Relaxed structures from a DFT study of SiCl4 adsorbed on bare rutile GeO2(110)

They can include metastable forms and reference structures, such as a clean host or a free molecule. Learned potentials proposed many of the starting structures, and made any amorphous part.

A slab (Cl4Ge48O96Si), relaxed in r2SCAN+rVV10 with the first 72 atoms held:
149
Lattice="10.6193 0 0 3.3333 10.0826 0 0 0 33" pbc="T T F"
O 6.471 0.84 5
O 8.796 2.521 5
O 11.121 4.201 5
O 2.828 5.881 5
O 5.153 7.562 5
O 7.479 9.242 5
Ge 5.308 0 6.067
Ge 7.633 1.681 6.067
Ge 9.959 3.361 6.067
Ge 12.284 5.041 6.067
Ge 3.99 6.722 6.067
Ge 6.316 8.402 6.067
O 8.778 0.096 6.162
O 4.163 1.584 6.163
O 11.103 1.776 6.162
O 6.489 3.264 6.163
O 2.809 3.457 6.162
O 8.814 4.944 6.163
O 5.135 5.137 6.162
O 11.139 6.625 6.163
O 7.46 6.818 6.162
O 2.846 8.305 6.163
O 9.786 8.498 6.162
O 5.171 9.986 6.163
Ge 10.618 0 6.459
Ge 2.324 1.68 6.459
Ge 4.649 3.361 6.459
Ge 6.975 5.041 6.459
Ge 9.3 6.722 6.459
Ge 11.626 8.402 6.459
O 6.47 0.84 7.44
O 8.796 2.52 7.44
O 11.121 4.2 7.44
O 2.827 5.881 7.44
O 5.153 7.561 7.44
O 7.478 9.242 7.44
O 10.617 0 8.256
O 2.323 1.68 8.256
O 4.649 3.361 8.256
O 6.974 5.041 8.256
O 9.299 6.722 8.256
O 11.625 8.402 8.256
Ge 6.47 0.84 9.282
Ge 8.795 2.52 9.282
Ge 11.121 4.2 9.282
Ge 2.827 5.881 9.282
Ge 5.152 7.561 9.282
Ge 7.478 9.242 9.282
O 8.347 0.692 9.391
O 4.593 0.988 9.39
O 10.672 2.372 9.391
O 6.918 2.668 9.39
O 2.378 4.053 9.391
O 9.244 4.349 9.39
O 4.704 5.733 9.391
O 11.569 6.029 9.39
O 7.029 7.413 9.391
O 3.276 7.71 9.39
O 9.355 9.094 9.391
O 5.601 9.39 9.39
Ge 1.161 0.84 9.512
Ge 3.486 2.52 9.512
Ge 5.811 4.201 9.512
Ge 8.137 5.881 9.512
Ge 10.462 7.562 9.512
Ge 12.788 9.242 9.512
O 10.617 -0.001 10.677
O 2.323 1.68 10.677
O 4.649 3.36 10.677
O 6.974 5.041 10.677
O 9.3 6.721 10.677
O 11.625 8.402 10.677
O 6.469 0.841 11.248
O 8.797 2.523 11.248
O 5.149 7.56 11.248
O 7.477 9.243 11.247
O 11.123 4.204 11.255
O 2.823 5.88 11.255
Ge 5.307 0.001 12.411
Ge 7.633 1.682 12.407
Ge 9.962 3.364 12.417
Ge 12.283 5.041 12.431
Ge 3.985 6.719 12.418
Ge 6.313 8.402 12.406
O 8.739 0.148 12.532
O 4.2 1.532 12.534
O 11.066 1.828 12.535
O 6.525 3.213 12.534
O 2.773 3.507 12.539
O 8.849 4.895 12.537
O 5.097 5.188 12.536
O 11.174 6.576 12.539
O 7.422 6.87 12.532
O 2.881 8.256 12.537
O 9.747 8.551 12.532
O 5.207 9.935 12.534
Ge 10.616 0.001 12.642
Ge 2.322 1.681 12.643
Ge 4.648 3.361 12.643
Ge 6.973 5.042 12.642
Ge 9.299 6.722 12.642
Ge 11.624 8.403 12.642
O 6.47 0.84 13.667
O 8.792 2.517 13.663
O 11.117 4.2 13.683
O 2.829 5.884 13.683
O 5.157 7.564 13.663
O 7.477 9.242 13.667
O 10.615 0.003 14.484
O 2.324 1.675 14.485
O 4.652 3.358 14.485
O 6.971 5.044 14.485
O 9.294 6.728 14.483
O 11.62 8.409 14.483
Ge 6.468 0.841 15.46
Ge 8.791 2.519 15.454
Ge 11.118 4.201 15.492
Ge 2.826 5.884 15.493
Ge 5.154 7.565 15.453
Ge 7.477 9.244 15.46
O 2.342 4.102 15.738
O 9.269 4.295 15.741
O 11.602 5.982 15.748
O 3.319 7.669 15.739
O 8.306 0.744 15.762
O 4.63 0.937 15.762
O 10.626 2.418 15.751
O 6.954 2.616 15.761
O 4.674 5.792 15.751
O 6.992 7.469 15.762
Ge 10.461 7.562 15.844
O 9.316 9.148 15.764
O 5.639 9.34 15.76
Ge 1.158 0.841 15.854
Ge 3.482 2.525 15.851
Ge 5.81 4.203 15.854
Ge 8.135 5.879 15.853
Ge 12.789 9.242 15.853
O 10.616 0.001 16.927
O 2.321 1.683 16.923
O 4.646 3.364 16.924
O 6.973 5.042 16.927
O 9.302 6.719 16.922
O 11.626 8.398 16.922
Cl 10.986 4.006 18.482
Cl 3.039 5.959 18.469
Si 11.996 5.434 19.533
Cl 10.835 7.024 19.875
Cl 1.991 4.608 21.263

A slab (Cl4Ge48O96Si), relaxed in r2SCAN+rVV10 with the first 72 atoms held:
149
Lattice="10.6193 0 0 3.3333 10.0826 0 0 0 33" pbc="T T F"
O 6.471 0.84 5
O 8.796 2.521 5
O 11.121 4.201 5
O 2.828 5.881 5
O 5.153 7.562 5
O 7.479 9.242 5
Ge 5.308 0 6.067
Ge 7.633 1.681 6.067
Ge 9.959 3.361 6.067
Ge 12.284 5.041 6.067
Ge 3.99 6.722 6.067
Ge 6.316 8.402 6.067
O 8.778 0.096 6.162
O 4.163 1.584 6.163
O 11.103 1.776 6.162
O 6.489 3.264 6.163
O 2.809 3.457 6.162
O 8.814 4.944 6.163
O 5.135 5.137 6.162
O 11.139 6.625 6.163
O 7.46 6.818 6.162
O 2.846 8.305 6.163
O 9.786 8.498 6.162
O 5.171 9.986 6.163
Ge 10.618 0 6.459
Ge 2.324 1.68 6.459
Ge 4.649 3.361 6.459
Ge 6.975 5.041 6.459
Ge 9.3 6.722 6.459
Ge 11.626 8.402 6.459
O 6.47 0.84 7.44
O 8.796 2.52 7.44
O 11.121 4.2 7.44
O 2.827 5.881 7.44
O 5.153 7.561 7.44
O 7.478 9.242 7.44
O 10.617 0 8.256
O 2.323 1.68 8.256
O 4.649 3.361 8.256
O 6.974 5.041 8.256
O 9.299 6.722 8.256
O 11.625 8.402 8.256
Ge 6.47 0.84 9.282
Ge 8.795 2.52 9.282
Ge 11.121 4.2 9.282
Ge 2.827 5.881 9.282
Ge 5.152 7.561 9.282
Ge 7.478 9.242 9.282
O 8.347 0.692 9.391
O 4.593 0.988 9.39
O 10.672 2.372 9.391
O 6.918 2.668 9.39
O 2.378 4.053 9.391
O 9.244 4.349 9.39
O 4.704 5.733 9.391
O 11.569 6.029 9.39
O 7.029 7.413 9.391
O 3.276 7.71 9.39
O 9.355 9.094 9.391
O 5.601 9.39 9.39
Ge 1.161 0.84 9.512
Ge 3.486 2.52 9.512
Ge 5.811 4.201 9.512
Ge 8.137 5.881 9.512
Ge 10.462 7.562 9.512
Ge 12.788 9.242 9.512
O 10.617 -0.001 10.677
O 2.323 1.68 10.677
O 4.649 3.36 10.677
O 6.974 5.041 10.677
O 9.3 6.721 10.677
O 11.625 8.402 10.677
O 2.825 5.883 11.248
O 5.151 7.563 11.249
O 7.477 9.244 11.248
O 6.472 0.844 11.25
O 8.794 2.522 11.256
O 11.116 4.2 11.25
Ge 5.308 0.002 12.408
Ge 7.636 1.684 12.424
Ge 9.954 3.359 12.424
Ge 12.281 5.041 12.408
Ge 3.989 6.722 12.412
Ge 6.315 8.403 12.412
O 8.741 0.147 12.535
O 4.199 1.534 12.536
O 11.065 1.827 12.535
O 6.524 3.215 12.54
O 2.771 3.509 12.53
O 8.849 4.895 12.54
O 5.095 5.19 12.531
O 11.175 6.575 12.536
O 7.422 6.871 12.531
O 2.882 8.255 12.537
O 9.747 8.551 12.53
O 5.207 9.935 12.537
Ge 10.616 0.001 12.644
Ge 2.322 1.682 12.642
Ge 4.647 3.362 12.642
Ge 6.973 5.043 12.643
Ge 9.298 6.723 12.641
Ge 11.624 8.403 12.642
O 6.468 0.835 13.667
O 8.798 2.516 13.689
O 11.127 4.201 13.667
O 2.827 5.881 13.668
O 5.152 7.562 13.669
O 7.478 9.242 13.668
O 10.615 0.002 14.487
O 2.321 1.684 14.484
O 4.639 3.369 14.483
O 6.965 5.054 14.483
O 9.294 6.733 14.483
O 11.621 8.405 14.483
Ge 6.466 0.842 15.46
Ge 8.794 2.523 15.506
Ge 11.12 4.205 15.459
Ge 2.825 5.885 15.462
Ge 5.15 7.564 15.462
Ge 7.475 9.245 15.462
O 6.943 2.619 15.729
O 9.283 4.311 15.729
O 8.299 0.741 15.762
O 4.628 0.938 15.756
O 10.641 2.433 15.762
O 2.34 4.11 15.766
O 4.663 5.79 15.765
O 11.606 5.98 15.755
O 6.988 7.47 15.765
O 3.312 7.662 15.761
O 9.313 9.149 15.766
O 5.635 9.341 15.761
Ge 1.159 0.847 15.853
Ge 3.486 2.525 15.854
Ge 5.809 4.202 15.851
Ge 8.136 5.884 15.85
Ge 10.457 7.562 15.854
Ge 12.781 9.246 15.853
O 10.608 0.012 16.926
O 2.33 1.678 16.922
O 4.65 3.362 16.924
O 6.976 5.038 16.919
O 9.297 6.721 16.924
O 11.625 8.395 16.922
Cl 8.568 2.844 18.468
Cl 0.811 1.711 19.705
Cl 12.054 9.852 19.703
Si 9.434 1.636 19.897
Cl 8.875 2.416 21.675

A slab (Cl4Ge48O96Si), relaxed in r2SCAN+rVV10 with the first 72 atoms held:
149
Lattice="10.6193 0 0 3.3333 10.0826 0 0 0 33" pbc="T T F"
O 6.471 0.84 5
O 8.796 2.521 5
O 11.121 4.201 5
O 2.828 5.881 5
O 5.153 7.562 5
O 7.479 9.242 5
Ge 5.308 0 6.067
Ge 7.633 1.681 6.067
Ge 9.959 3.361 6.067
Ge 12.284 5.041 6.067
Ge 3.99 6.722 6.067
Ge 6.316 8.402 6.067
O 8.778 0.096 6.162
O 4.163 1.584 6.163
O 11.103 1.776 6.162
O 6.489 3.264 6.163
O 2.809 3.457 6.162
O 8.814 4.944 6.163
O 5.135 5.137 6.162
O 11.139 6.625 6.163
O 7.46 6.818 6.162
O 2.846 8.305 6.163
O 9.786 8.498 6.162
O 5.171 9.986 6.163
Ge 10.618 0 6.459
Ge 2.324 1.68 6.459
Ge 4.649 3.361 6.459
Ge 6.975 5.041 6.459
Ge 9.3 6.722 6.459
Ge 11.626 8.402 6.459
O 6.47 0.84 7.44
O 8.796 2.52 7.44
O 11.121 4.2 7.44
O 2.827 5.881 7.44
O 5.153 7.561 7.44
O 7.478 9.242 7.44
O 10.617 0 8.256
O 2.323 1.68 8.256
O 4.649 3.361 8.256
O 6.974 5.041 8.256
O 9.299 6.722 8.256
O 11.625 8.402 8.256
Ge 6.47 0.84 9.282
Ge 8.795 2.52 9.282
Ge 11.121 4.2 9.282
Ge 2.827 5.881 9.282
Ge 5.152 7.561 9.282
Ge 7.478 9.242 9.282
O 8.347 0.692 9.391
O 4.593 0.988 9.39
O 10.672 2.372 9.391
O 6.918 2.668 9.39
O 2.378 4.053 9.391
O 9.244 4.349 9.39
O 4.704 5.733 9.391
O 11.569 6.029 9.39
O 7.029 7.413 9.391
O 3.276 7.71 9.39
O 9.355 9.094 9.391
O 5.601 9.39 9.39
Ge 1.161 0.84 9.512
Ge 3.486 2.52 9.512
Ge 5.811 4.201 9.512
Ge 8.137 5.881 9.512
Ge 10.462 7.562 9.512
Ge 12.788 9.242 9.512
O 10.617 -0.001 10.677
O 2.323 1.68 10.677
O 4.649 3.36 10.677
O 6.974 5.041 10.677
O 9.3 6.721 10.677
O 11.625 8.402 10.677
O 2.838 5.875 11.244
O 7.48 9.23 11.244
O 6.489 0.861 11.256
O 8.794 2.522 11.273
O 11.094 4.189 11.256
O 5.156 7.557 11.255
Ge 5.318 0.007 12.386
Ge 12.273 5.033 12.386
Ge 3.989 6.727 12.424
Ge 6.31 8.404 12.423
O 8.747 0.136 12.55
O 4.196 1.531 12.512
Ge 7.665 1.695 12.485
O 11.074 1.817 12.55
Ge 9.933 3.334 12.485
O 2.769 3.505 12.521
O 11.179 6.576 12.512
O 2.884 8.251 12.531
O 9.752 8.551 12.521
O 5.21 9.932 12.531
Ge 2.323 1.677 12.638
O 6.522 3.23 12.558
Ge 4.642 3.356 12.602
O 8.835 4.902 12.558
Ge 6.976 5.038 12.629
O 5.106 5.192 12.555
Ge 9.306 6.726 12.602
O 7.416 6.861 12.555
Ge 11.628 8.4 12.638
Ge 13.951 10.081 12.651
O 6.448 0.835 13.656
O 11.132 4.22 13.656
O 2.82 5.877 13.657
O 5.148 7.567 13.689
O 7.483 9.247 13.657
O 8.794 2.522 13.754
O 4.615 3.342 14.437
O 9.327 6.747 14.437
O 2.341 1.661 14.485
O 11.637 8.379 14.485
O 3.351 10.054 14.492
O 6.974 5.04 14.555
Ge 6.462 0.844 15.443
Ge 11.119 4.209 15.443
Ge 2.829 5.873 15.448
Ge 7.485 9.237 15.448
Ge 5.158 7.553 15.503
O 8.269 0.708 15.693
O 10.681 2.451 15.693
O 6.895 2.631 15.691
O 2.344 4.104 15.747
Ge 5.747 4.131 15.71
O 9.286 4.359 15.692
O 4.688 5.745 15.701
Ge 8.223 5.92 15.71
O 7.023 7.432 15.7
O 9.316 9.142 15.747
O 4.625 0.931 15.759
Ge 8.799 2.515 15.819
O 11.613 5.981 15.76
O 3.322 7.628 15.781
O 5.663 9.32 15.781
Ge 1.148 0.852 15.853
Ge 3.453 2.495 15.851
Ge 10.495 7.584 15.851
Ge 12.78 9.257 15.853
O 10.611 0.007 16.919
O 2.318 1.664 16.937
O 4.634 3.372 16.879
O 9.292 6.739 16.879
O 11.641 8.401 16.937
O 6.949 5.073 17.005
Cl 8.771 2.554 18.009
Cl 5.399 7.222 18.393
Si 6.615 5.537 18.555
Cl 5.608 4.151 19.587
Cl 8.247 6.055 19.587
